Relaxed structures from a DFT study of gaseous ZrCpCl2; name: dichloro(cyclopentadienyl)zirconium

They can include metastable forms and fragments. An ion may have rearranged or come apart. Learned potentials proposed many of the starting structures.

The neutral form of ZrCpCl2 (5 C, 2 Cl, 5 H and 1 Zr atoms, doublet), relaxed in ωB97X-D3(BJ):
13
pbc="F F F"
Zr -0.52 1.365 0.084
C 1.223 -0.344 0.584
C 1.088 -0.304 -0.822
C -0.229 -0.725 -1.157
C -0.899 -1.046 0.058
C -0.009 -0.792 1.137
H 2.106 -0.044 1.149
H 1.85 0.034 -1.526
H -0.635 -0.826 -2.164
H -1.929 -1.391 0.147
H -0.219 -0.945 2.196
Cl -2.816 1.839 0.407
Cl 0.991 3.18 -0.095

The cation of ZrCpCl2 (5 C, 2 Cl, 5 H and 1 Zr atoms, charge +1, singlet), relaxed in ωB97X-D3(BJ):
13
pbc="F F F"
Zr -0.572 -0.873 1.021
C 0.548 -0.49 -1.099
C -0.718 0.127 -1.215
C -0.775 1.19 -0.265
C 0.478 1.258 0.405
C 1.287 0.203 -0.087
H 0.899 -1.348 -1.676
H -1.519 -0.177 -1.891
H -1.621 1.866 -0.11
H 0.754 1.963 1.19
H 2.304 -0.027 0.238
Cl 0.308 -0.776 3.138
Cl -1.372 -2.916 0.35

The anion of ZrCpCl2 (5 C, 2 Cl, 5 H and 1 Zr atoms, charge -1, triplet), relaxed in ωB97X-D3(BJ):
13
pbc="F F F"
Zr -0.138 1.405 0.041
C 1.138 -0.575 0.582
C 0.98 -0.542 -0.841
C -0.409 -0.74 -1.131
C -1.087 -0.906 0.104
C -0.151 -0.79 1.164
H 2.075 -0.46 1.128
H 1.776 -0.411 -1.575
H -0.86 -0.783 -2.123
H -2.167 -1.006 0.224
H -0.372 -0.873 2.228
Cl -2.377 2.492 0.234
Cl 1.59 3.187 -0.036
